Relaxed structures from a DFT study of an N dangling bond (backed by three Ga) near the interface of SiO2 on the polar faces of Al0.25Ga0.75N

They can include metastable forms and reference structures, such as a clean host or a free molecule. Learned potentials proposed many of the starting structures, and made any amorphous part.

A periodic cell (Al20Ga59H5N75O73Si33, charge -1), relaxed in r2SCAN:
265
Lattice="11.4786 0 0 -0.4415 11.4701 0 0.8757 -0.6175 24.9292" pbc="T T T"
N 8.489 7.17 0.494
N 2.289 8.833 0.455
N 4.618 11.049 0.589
N 9.399 4.152 0.695
N 3.288 5.711 0.719
N 0.157 6.439 0.716
N 5.414 7.925 0.691
N 6.237 4.893 0.755
N 10.748 9.557 0.85
N 7.777 10.319 0.843
N 1.856 0.399 0.877
N 10.367 1.128 0.939
N 7.225 1.895 0.867
N 1.02 3.385 0.854
N 4.121 2.679 1.129
Ga 10.286 7.705 1.234
Ga 4.087 9.298 1.221
Ga 3.744 0.89 1.276
Ga 11.154 4.688 1.346
Ga 8.018 5.395 1.256
Ga 1.923 7.017 1.272
Ga 7.21 8.509 1.306
Al 1.046 10.061 1.294
Ga 6.778 0.084 1.352
Ga 9.001 2.387 1.411
Ga 2.813 3.928 1.4
Al 5.01 6.158 1.378
Al 9.478 10.85 1.438
Al 0.591 1.651 1.469
Ga 5.858 3.145 1.47
N 8.032 5.452 3.249
N 10.268 7.718 3.218
N 4.102 9.211 3.228
N 1.088 9.972 3.211
N 6.77 0.081 3.307
N 3.71 0.799 3.306
N 0.62 1.64 3.334
N 11.155 4.689 3.294
N 5 6.213 3.284
N 1.964 7.017 3.263
N 7.154 8.48 3.26
N 9.438 10.79 3.314
N 8.975 2.399 3.358
N 5.942 3.209 3.425
N 2.767 4.024 3.381
Ga 4.113 2.649 3.814
Ga 1.947 0.319 3.879
Ga 10.322 1.121 3.929
Ga 1.025 3.439 3.947
Ga 9.381 4.207 3.923
Al 6.316 4.967 3.916
Al 3.25 5.746 3.908
Ga 0.16 6.477 3.871
Ga 8.509 7.219 3.89
Al 5.418 7.978 3.862
Al 2.377 8.758 3.883
Ga 10.775 9.496 3.862
Ga 7.654 10.271 3.912
Ga 4.565 11.009 3.917
Ga 7.203 1.873 3.964
N 1.926 0.336 5.834
N 4.109 2.646 5.836
N 6.322 4.978 5.822
N 3.229 5.763 5.821
N 5.412 8.026 5.782
N 2.4 8.737 5.818
N 10.769 9.509 5.817
N 10.312 1.109 5.871
N 7.19 1.831 5.91
N 0.983 3.441 5.887
N 9.435 4.213 5.878
N 0.181 6.45 5.856
N 8.519 7.244 5.851
N 7.62 10.305 5.878
N 4.599 11 5.896
Ga 3.699 0.852 6.445
Ga 2.786 3.947 6.422
Al 1.923 6.981 6.421
Al 4.138 9.253 6.449
Ga 9.426 10.778 6.444
Al 6.761 0.084 6.479
Ga 0.61 1.621 6.466
Ga 8.973 2.396 6.451
Ga 5.879 3.18 6.453
Al 11.177 4.694 6.451
Ga 8.073 5.46 6.513
Ga 5.007 6.246 6.497
Ga 10.298 7.739 6.454
Ga 7.171 8.504 6.492
Ga 1.052 10.03 6.451
N 11.178 4.668 8.341
N 1.924 6.96 8.331
N 6.759 0.104 8.383
N 3.669 0.885 8.424
N 0.644 1.577 8.418
N 8.974 2.385 8.378
N 5.86 3.226 8.431
N 2.809 3.915 8.378
N 10.271 7.769 8.408
N 4.175 9.227 8.37
N 1.062 10.09 8.425
N 9.434 10.766 8.388
N 8.033 5.443 8.474
N 5.058 6.246 8.503
N 7.129 8.479 8.466
Al 4.115 2.674 8.926
Ga 0.112 6.462 8.938
Ga 2.378 8.759 8.914
Al 1.954 0.369 9.029
Ga 10.305 1.104 8.967
Ga 7.201 1.911 9.011
Ga 1.033 3.392 9.023
Ga 9.413 4.165 9.016
Ga 3.273 5.677 9.019
Ga 7.653 10.28 8.999
Ga 4.556 11.043 9.012
Al 6.316 4.946 9.124
Ga 8.51 7.239 9.103
Ga 10.772 9.534 9.065
Al 5.419 8.005 9.151
N 4.084 2.724 10.772
N 10.297 1.119 10.877
N 9.432 4.103 10.933
N 0.15 6.489 10.866
N 2.359 8.687 10.858
N 7.688 10.288 10.922
N 1.983 0.387 10.989
N 7.253 1.914 10.97
N 0.993 3.309 10.977
N 3.202 5.718 11.017
N 8.533 7.243 11.05
N 4.53 11.021 11.013
N 6.314 4.93 11.095
N 10.82 9.575 11.072
Al 1.874 6.95 11.171
N 5.341 8.078 11.151
Ga 6.789 0.115 11.519
Ga 3.794 0.994 11.475
Ga 11.199 4.671 11.514
Ga 1.169 10.049 11.549
Ga 9.429 10.831 11.522
Al 0.547 1.541 11.553
Al 9.016 2.368 11.554
Ga 5.819 3.08 11.574
Ga 2.748 3.888 11.65
Ga 8.159 5.406 11.661
Ga 10.328 7.738 11.74
Ga 7.216 8.539 11.691
Al 3.942 9.336 11.663
Ga 4.973 6.212 11.796
O 5.089 1.996 13.037
O 2.706 9.744 13.117
O 11.714 0.963 13.176
H 2.797 3.778 13.17
O 6.942 -0.065 13.293
O 9.306 2.134 13.25
O 11.396 5.134 13.257
H 10.536 7.856 13.254
O 8.7 5.264 13.38
O 7.524 8.916 13.463
O 4.989 6.035 13.629
O 9.088 11.04 13.749
Si 10.297 1.084 13.957
Si 7.503 10.414 14.045
Si 10.092 5.239 14.185
Si 5.224 2.286 14.644
O 3.292 7.703 14.643
Si 3.023 9.286 14.692
O 6.401 3.427 14.775
O 4.404 10.057 14.945
Si 4.153 6.359 14.969
O 3.75 2.726 15.153
O 10.165 4.004 15.223
O 10.113 6.552 15.175
O 3.006 5.236 15.258
O 10.634 1.462 15.493
O 5.632 1.034 15.57
O 6.932 10.486 15.571
O 1.168 3.238 15.685
Si 2.703 3.751 15.832
O 1.894 9.553 15.822
O 7.772 5.591 15.899
Si 5.39 10.935 15.879
Si 11.079 2.955 16.009
Si 7.141 4.077 16.072
O 5.065 6.583 16.334
Si 8.967 6.672 16.291
O 8.654 8.27 16.523
O 8.151 3.007 16.744
O 10.932 9.669 16.659
O 5.942 4.271 17.153
Si 0.982 9.403 17.173
O 2.985 3.778 17.402
Si 9.484 9.398 17.361
O 4.908 10.602 17.376
O 10.64 3.065 17.577
O 8.619 10.747 17.642
Si 5.602 5.768 17.668
O 9.486 6.183 17.747
O 1.081 7.942 17.916
Si 9.086 2.969 18.082
O 1.46 10.547 18.24
O 6.933 6.287 18.49
O 4.397 5.641 18.726
Si 3.141 4.61 18.759
Si 5.389 -0.44 18.94
O 8.906 1.592 18.884
Si 8.444 5.788 18.928
O 9.885 8.91 18.857
Si 8.491 0.043 18.98
O 1.837 5.546 18.968
O 8.594 4.173 19.065
O 6.919 -0.056 19.197
O 4.507 0.907 19.159
Si 1.392 7.07 19.281
Si 1.706 -0.363 19.769
O 3.407 3.442 19.829
O 4.468 9.731 19.803
O 2.112 1.188 19.976
O 2.619 7.82 20.011
Si 3.596 1.865 20.127
Si 9.975 9.84 20.197
O 11.206 10.875 20.171
O 8.916 6.51 20.286
O 11.586 6.883 20.271
O 8.678 10.782 20.283
Si 3.285 9.109 20.733
O 2.16 10.269 20.814
Si 10.201 7.122 21.071
O 10.079 8.718 21.331
O 4.321 1.906 21.557
O 5.742 -0.244 22.123
O 3.649 8.647 22.247
O 10.105 6.448 22.566
Si 5.242 1.186 22.666
O 5.366 4.206 23.203
O 1.555 7.311 23.245
O 6.157 8.634 23.158
O 6.512 1.934 23.328
O 11.479 4.281 23.291
O 2.76 4.703 23.331
O 10.206 1.92 23.38
O 8.777 4.112 23.403
O 7.398 6.262 23.393
O 8.203 -0.577 23.549
O 1.546 0.866 23.486
O 4.673 6.61 23.546
Ga 6.008 10.373 23.539
O 8.758 8.323 23.566
Si 2.703 8.376 23.563
O 10.337 10.353 23.619
Ga 1.201 5.566 23.694
Si 8.955 6.732 23.684
O 2.018 9.863 23.664
O 4.125 0.67 23.791
Si 10.205 3.464 23.807
Ga 7.003 3.687 23.756
Si 4.213 5.063 23.849
Si 6.145 7.234 23.842
Ga 11.283 0.596 23.892
Si 8.865 9.852 23.999
Si 2.717 -0.054 24.052
H 8.061 1.247 24.77
H 1.924 2.748 24.758
H 11.573 9.033 24.758

A periodic cell (Al20Ga59H5N75O73Si33, net moment 1 μB), relaxed in r2SCAN:
265
Lattice="11.4786 0 0 -0.4415 11.4701 0 0.8757 -0.6175 24.9292" pbc="T T T"
N 2.29 8.832 0.448
N 8.488 7.167 0.486
N 4.618 11.043 0.586
N 9.394 4.148 0.683
N 6.233 4.893 0.743
N 3.289 5.706 0.703
N 0.153 6.438 0.701
N 5.416 7.924 0.681
N 1.016 3.381 0.837
N 10.745 9.554 0.838
N 7.775 10.316 0.832
N 1.847 0.393 0.884
N 10.363 1.125 0.925
N 7.227 1.886 0.855
N 4.116 2.663 1.096
Ga 10.284 7.703 1.229
Ga 4.087 9.284 1.219
Ga 6.785 0.073 1.349
Ga 3.726 0.813 1.28
Ga 11.144 4.693 1.334
Ga 8.025 5.401 1.252
Ga 1.914 7.024 1.26
Ga 7.214 8.507 1.301
Al 1.038 10.048 1.293
Ga 9.007 2.384 1.404
Ga 2.763 3.973 1.393
Al 5.01 6.167 1.371
Al 9.476 10.846 1.429
Al 0.577 1.647 1.466
Ga 5.916 3.156 1.458
N 8.03 5.445 3.239
N 1.967 7.008 3.249
N 10.268 7.716 3.209
N 4.101 9.217 3.22
N 1.093 9.973 3.205
N 6.769 0.081 3.298
N 3.717 0.838 3.279
N 0.617 1.64 3.325
N 8.968 2.4 3.347
N 2.797 3.995 3.344
N 11.163 4.686 3.28
N 5 6.214 3.271
N 7.154 8.479 3.252
N 9.438 10.789 3.304
N 5.909 3.2 3.391
Ga 1.94 0.321 3.875
Ga 10.315 1.117 3.931
Ga 4.117 2.646 3.921
Ga 1.023 3.432 3.943
Ga 9.386 4.205 3.922
Al 6.313 4.97 3.91
Al 3.257 5.744 3.9
Ga 0.159 6.477 3.87
Ga 8.509 7.218 3.89
Al 5.42 7.982 3.863
Al 2.377 8.753 3.882
Ga 10.773 9.495 3.864
Ga 7.656 10.268 3.914
Ga 4.568 11.013 3.914
Ga 7.203 1.868 3.96
N 1.933 0.337 5.822
N 6.321 4.969 5.809
N 3.228 5.753 5.804
N 0.182 6.449 5.846
N 8.519 7.243 5.845
N 5.411 8.023 5.776
N 2.401 8.735 5.809
N 10.77 9.51 5.812
N 10.313 1.109 5.864
N 7.186 1.836 5.897
N 4.11 2.647 5.869
N 0.991 3.443 5.874
N 9.438 4.212 5.87
N 7.619 10.306 5.872
N 4.595 11.004 5.882
Ga 2.78 3.955 6.449
Al 1.924 6.979 6.42
Ga 9.427 10.777 6.449
Al 6.761 0.085 6.481
Ga 3.696 0.84 6.471
Ga 0.612 1.62 6.469
Ga 8.976 2.396 6.454
Ga 5.891 3.184 6.482
Al 11.18 4.695 6.451
Ga 8.075 5.46 6.513
Ga 5.007 6.243 6.498
Ga 10.3 7.74 6.458
Ga 7.172 8.503 6.496
Al 4.138 9.251 6.451
Ga 1.053 10.028 6.454
N 11.182 4.667 8.336
N 1.929 6.96 8.322
N 6.76 0.106 8.378
N 3.671 0.885 8.43
N 0.648 1.576 8.414
N 8.975 2.384 8.374
N 5.863 3.226 8.439
N 2.81 3.917 8.387
N 10.276 7.769 8.406
N 4.177 9.229 8.367
N 1.066 10.092 8.422
N 9.437 10.766 8.386
N 8.034 5.443 8.468
N 5.059 6.245 8.497
N 7.132 8.48 8.463
Al 4.116 2.675 8.941
Ga 0.118 6.463 8.942
Ga 2.379 8.757 8.921
Al 1.956 0.369 9.044
Ga 10.307 1.102 8.973
Ga 7.206 1.908 9.023
Ga 1.031 3.391 9.035
Ga 9.415 4.165 9.018
Ga 3.273 5.683 9.032
Ga 7.657 10.281 9.004
Ga 4.56 11.042 9.026
Al 6.319 4.949 9.133
Ga 8.514 7.239 9.105
Ga 10.776 9.536 9.074
Al 5.421 8.006 9.153
N 4.086 2.727 10.779
N 10.301 1.119 10.878
N 9.434 4.103 10.931
N 0.153 6.489 10.866
N 2.361 8.687 10.861
N 7.693 10.29 10.923
N 1.99 0.389 10.997
N 7.256 1.914 10.975
N 0.994 3.308 10.982
N 3.203 5.721 11.021
N 8.536 7.244 11.048
N 4.533 11.023 11.017
N 6.317 4.932 11.097
N 5.343 8.078 11.148
N 10.826 9.579 11.076
Al 1.874 6.952 11.193
Ga 6.794 0.113 11.526
Ga 3.803 0.999 11.503
Ga 11.199 4.672 11.52
Ga 9.433 10.832 11.539
Al 0.55 1.54 11.561
Al 9.021 2.369 11.559
Ga 5.821 3.082 11.581
Ga 1.176 10.052 11.568
Ga 2.749 3.89 11.658
Ga 8.163 5.407 11.665
Ga 10.331 7.74 11.744
Ga 7.219 8.54 11.693
Al 3.945 9.336 11.667
Ga 4.975 6.214 11.804
O 5.082 1.984 13.036
O 2.703 9.752 13.117
O 11.715 0.953 13.179
H 2.799 3.783 13.177
O 6.94 -0.069 13.297
O 9.311 2.133 13.252
O 11.402 5.139 13.259
H 10.542 7.856 13.257
O 8.707 5.262 13.379
O 7.526 8.914 13.463
O 4.986 6.029 13.632
O 9.088 11.037 13.743
Si 10.299 1.082 13.962
Si 7.502 10.409 14.049
Si 10.098 5.239 14.189
Si 5.221 2.282 14.645
O 3.287 7.701 14.627
Si 3.021 9.284 14.693
O 6.4 3.422 14.766
Si 4.149 6.359 14.971
O 4.404 10.051 14.951
O 3.748 2.725 15.149
O 10.168 4.001 15.222
O 10.114 6.553 15.175
O 3.006 5.235 15.27
O 10.634 1.459 15.497
O 5.631 1.031 15.569
O 6.932 10.483 15.575
O 1.168 3.235 15.689
Si 2.703 3.747 15.838
O 1.893 9.551 15.823
O 7.771 5.591 15.894
Si 5.389 10.934 15.882
Si 11.08 2.954 16.013
Si 7.138 4.077 16.065
O 5.06 6.592 16.334
Si 8.966 6.672 16.29
O 8.654 8.27 16.523
O 8.148 3.008 16.742
O 10.931 9.673 16.661
O 5.936 4.275 17.14
Si 0.981 9.403 17.172
O 2.989 3.762 17.409
Si 9.484 9.397 17.362
O 4.907 10.614 17.383
O 10.637 3.065 17.579
O 8.618 10.744 17.647
Si 5.599 5.77 17.663
O 9.483 6.183 17.747
O 1.079 7.941 17.914
Si 9.081 2.969 18.08
O 1.461 10.546 18.243
O 6.93 6.286 18.489
O 4.397 5.638 18.724
Si 3.143 4.605 18.758
Si 5.395 -0.436 18.946
O 8.901 1.593 18.885
Si 8.44 5.785 18.924
O 9.888 8.909 18.859
Si 8.494 0.043 18.982
O 1.837 5.54 18.965
O 8.588 4.171 19.066
O 6.924 -0.061 19.214
O 4.52 0.912 19.191
Si 1.393 7.065 19.272
Si 1.708 -0.366 19.771
O 3.41 3.446 19.841
O 4.477 9.733 19.81
O 2.115 1.184 19.989
O 2.622 7.814 20.005
Si 3.594 1.87 20.139
Si 9.977 9.839 20.195
O 11.211 10.871 20.183
O 8.914 6.503 20.288
O 11.591 6.881 20.271
O 8.685 10.786 20.288
Si 3.286 9.104 20.72
O 2.164 10.264 20.817
Si 10.202 7.122 21.058
O 10.074 8.715 21.332
O 4.299 1.921 21.59
O 5.698 -0.22 22.168
O 3.655 8.637 22.237
O 10.114 6.449 22.563
Si 5.217 1.216 22.703
O 6.158 8.635 23.148
O 5.357 4.203 23.192
O 1.546 7.328 23.248
O 11.486 4.269 23.288
O 2.751 4.714 23.322
O 10.192 1.915 23.375
O 6.466 1.951 23.435
O 8.783 4.117 23.386
O 7.397 6.25 23.39
O 8.2 -0.574 23.545
O 1.542 0.874 23.491
O 4.677 6.613 23.54
Si 2.707 8.382 23.547
Ga 6.012 10.37 23.53
O 8.743 8.317 23.561
O 10.336 10.345 23.612
Ga 7.013 3.732 23.731
Ga 1.187 5.579 23.672
Si 8.958 6.729 23.671
O 2.052 9.884 23.653
Si 10.207 3.46 23.794
Si 4.206 5.073 23.825
Si 6.15 7.236 23.831
Ga 11.274 0.59 23.873
O 4.114 0.747 23.872
Si 8.862 9.848 23.987
Si 2.712 -0.04 24.059
H 1.911 2.743 24.74
H 11.57 9.027 24.745
H 8.066 1.241 24.758

A periodic cell (Al20Ga59H5N75O73Si33, charge +1), relaxed in r2SCAN:
265
Lattice="11.4786 0 0 -0.4415 11.4701 0 0.8757 -0.6175 24.9292" pbc="T T T"
N 2.316 8.839 0.445
N 8.491 7.176 0.469
N 3.924 2.504 0.71
N 9.393 4.157 0.657
N 6.216 4.887 0.682
N 3.279 5.69 0.685
N 0.153 6.464 0.687
N 5.431 7.919 0.671
N 4.62 11.035 0.662
N 7.225 1.863 0.785
N 0.984 3.393 0.824
N 10.771 9.579 0.806
N 7.784 10.33 0.789
N 1.905 0.42 0.925
N 10.387 1.133 0.886
Ga 8.019 5.398 1.231
Ga 10.288 7.723 1.224
Ga 4.101 9.256 1.247
Ga 5.855 3.111 1.276
Ga 11.133 4.72 1.32
Al 5.002 6.16 1.348
Ga 1.912 7.024 1.256
Ga 7.228 8.514 1.288
Al 1.058 10.044 1.303
Ga 6.811 0.064 1.37
Ga 9.007 2.391 1.364
Ga 2.737 3.952 1.359
Al 9.485 10.856 1.398
Ga 3.758 0.734 1.483
Al 0.573 1.666 1.484
N 5.846 3.171 3.234
N 8.015 5.434 3.208
N 4.992 6.205 3.241
N 1.964 7.003 3.237
N 10.26 7.719 3.195
N 7.152 8.48 3.234
N 4.101 9.205 3.232
N 1.094 9.973 3.203
N 6.769 0.072 3.298
N 0.609 1.636 3.329
N 8.952 2.397 3.305
N 2.803 3.972 3.293
N 11.158 4.689 3.263
N 9.437 10.79 3.273
N 3.717 0.826 3.368
Ga 1.913 0.311 3.916
Ga 10.295 1.117 3.924
Ga 7.177 1.878 3.915
Ga 4.109 2.654 3.941
Ga 1.018 3.435 3.935
Ga 9.378 4.201 3.903
Al 6.292 4.941 3.852
Al 3.251 5.732 3.879
Ga 0.15 6.479 3.867
Ga 8.499 7.209 3.878
Al 5.423 7.966 3.862
Al 2.373 8.743 3.892
Ga 10.764 9.495 3.862
Ga 7.664 10.261 3.914
Ga 4.587 10.983 3.956
N 1.921 0.33 5.84
N 9.431 4.206 5.845
N 6.309 4.943 5.757
N 3.22 5.741 5.781
N 0.175 6.446 5.834
N 8.51 7.234 5.827
N 5.408 8.01 5.768
N 2.395 8.729 5.808
N 10.763 9.507 5.802
N 10.301 1.107 5.85
N 7.169 1.839 5.855
N 4.105 2.646 5.866
N 0.987 3.441 5.859
N 7.616 10.301 5.862
N 4.594 10.991 5.898
Ga 8.96 2.394 6.441
Al 11.17 4.692 6.443
Al 1.919 6.971 6.415
Al 6.762 0.085 6.478
Ga 3.691 0.834 6.48
Ga 0.597 1.622 6.474
Ga 5.887 3.178 6.487
Ga 2.77 3.954 6.456
Ga 8.061 5.449 6.493
Ga 5.003 6.224 6.483
Ga 10.289 7.734 6.453
Ga 7.167 8.496 6.495
Al 4.134 9.235 6.461
Ga 1.044 10.016 6.467
Ga 9.421 10.775 6.45
N 11.174 4.663 8.324
N 1.924 6.954 8.313
N 6.757 0.106 8.369
N 3.665 0.883 8.428
N 0.638 1.575 8.41
N 8.964 2.38 8.358
N 5.856 3.221 8.434
N 2.803 3.913 8.385
N 8.022 5.436 8.447
N 10.268 7.764 8.396
N 4.17 9.221 8.369
N 1.059 10.085 8.425
N 9.43 10.764 8.38
N 5.054 6.235 8.48
N 7.126 8.476 8.455
Al 4.108 2.672 8.946
Ga 0.112 6.458 8.939
Ga 2.373 8.748 8.929
Al 1.948 0.366 9.043
Ga 10.296 1.1 8.974
Ga 7.201 1.904 9.027
Ga 1.022 3.389 9.037
Ga 9.406 4.162 9.011
Ga 3.267 5.68 9.035
Ga 7.651 10.277 9.005
Ga 4.557 11.036 9.027
Al 6.313 4.945 9.134
Ga 8.506 7.231 9.1
Ga 10.764 9.531 9.076
Al 5.416 7.998 9.154
N 4.08 2.724 10.782
N 10.293 1.118 10.875
N 9.426 4.102 10.922
N 0.146 6.487 10.858
N 2.352 8.683 10.868
N 7.686 10.287 10.92
N 1.984 0.387 10.993
N 7.251 1.911 10.972
N 0.988 3.307 10.979
N 3.197 5.72 11.019
N 8.529 7.238 11.04
N 4.528 11.02 11.011
N 6.31 4.93 11.096
N 5.339 8.072 11.145
N 10.813 9.576 11.07
Al 1.865 6.947 11.206
Ga 6.787 0.11 11.527
Ga 3.8 0.995 11.502
Ga 11.191 4.671 11.519
Ga 1.162 10.051 11.55
Ga 9.423 10.833 11.549
Al 0.542 1.539 11.56
Al 9.015 2.368 11.558
Ga 5.817 3.081 11.585
Ga 2.742 3.889 11.663
Ga 8.158 5.405 11.668
Ga 10.322 7.735 11.74
Ga 7.213 8.536 11.692
Al 3.943 9.333 11.677
Ga 4.969 6.212 11.815
O 5.093 1.988 13.036
O 2.754 9.736 13.131
O 11.709 0.949 13.175
H 2.793 3.791 13.182
O 6.921 -0.09 13.296
O 9.308 2.136 13.251
O 11.403 5.148 13.253
H 10.533 7.853 13.253
O 8.711 5.259 13.379
O 7.528 8.906 13.461
O 4.971 6.039 13.642
O 9.08 11.04 13.728
Si 10.295 1.084 13.961
Si 7.497 10.402 14.047
Si 10.102 5.243 14.191
Si 5.234 2.286 14.646
O 3.283 7.698 14.689
Si 3.031 9.284 14.717
O 6.411 3.429 14.771
Si 4.153 6.356 14.999
O 4.405 10.045 15.028
O 3.757 2.717 15.146
O 10.185 4.005 15.223
O 10.116 6.559 15.174
O 3.021 5.224 15.309
O 10.635 1.46 15.495
O 5.653 1.039 15.57
O 6.944 10.485 15.579
O 1.182 3.226 15.702
O 1.866 9.577 15.805
Si 2.718 3.728 15.856
O 7.783 5.588 15.906
Si 5.41 10.949 15.907
Si 11.091 2.952 16.014
Si 7.153 4.072 16.073
Si 8.972 6.675 16.294
O 5.077 6.58 16.357
O 8.651 8.272 16.53
O 8.165 3.003 16.75
O 10.906 9.715 16.677
O 5.958 4.262 17.158
Si 0.962 9.43 17.157
O 3.018 3.71 17.429
Si 9.462 9.407 17.374
O 4.964 10.682 17.434
O 10.653 3.062 17.582
Si 5.616 5.755 17.682
O 8.569 10.735 17.686
O 9.496 6.192 17.752
O 1.057 7.958 17.886
Si 9.101 2.969 18.086
O 1.466 10.56 18.238
O 6.943 6.276 18.515
O 4.413 5.605 18.744
Si 3.145 4.591 18.757
O 8.925 1.597 18.904
O 1.837 5.538 18.905
Si 8.461 5.784 18.931
O 9.879 8.912 18.868
Si 5.415 -0.383 18.993
Si 8.495 0.057 19.025
O 8.612 4.172 19.076
Si 1.411 7.067 19.218
O 6.93 -0.009 19.333
O 4.547 0.965 19.28
Si 1.706 -0.384 19.773
O 3.371 3.46 19.889
O 2.68 7.798 19.905
O 4.492 9.795 19.869
O 2.128 1.155 20.055
Si 3.574 1.892 20.199
Si 9.983 9.847 20.197
O 11.202 10.896 20.17
O 8.952 6.499 20.298
O 11.64 6.898 20.266
O 8.69 10.787 20.325
Si 3.285 9.075 20.684
O 2.117 10.184 20.807
Si 10.246 7.136 21.041
O 10.112 8.725 21.333
O 4.237 1.967 21.693
O 3.665 8.546 22.178
O 5.286 -0.118 22.636
O 10.171 6.484 22.564
Si 5.283 1.488 22.802
O 6.713 2.06 23.23
O 5.309 4.099 23.233
O 6.113 8.668 23.173
O 10.287 1.952 23.339
O 11.547 4.308 23.292
O 2.738 4.811 23.275
O 1.514 7.471 23.305
O 8.865 4.205 23.351
O 7.41 6.253 23.36
O 1.683 0.92 23.513
O 4.736 6.575 23.516
O 8.731 8.327 23.535
Si 2.773 8.434 23.536
O 7.709 10.886 23.486
Ga 7.081 3.879 23.646
Si 8.989 6.737 23.648
O 2.376 10.036 23.633
Ga 5.966 10.382 23.634
O 10.32 10.4 23.56
Ga 1.183 5.681 23.652
Ga 11.358 0.613 23.838
Si 10.264 3.496 23.768
Si 4.196 5.07 23.812
Si 6.17 7.251 23.826
Si 8.851 9.871 23.935
Si 2.854 0.075 24.154
O 4.232 1.463 24.258
H 8.109 1.178 24.688
H 1.866 2.759 24.728
H 11.601 9.015 24.711
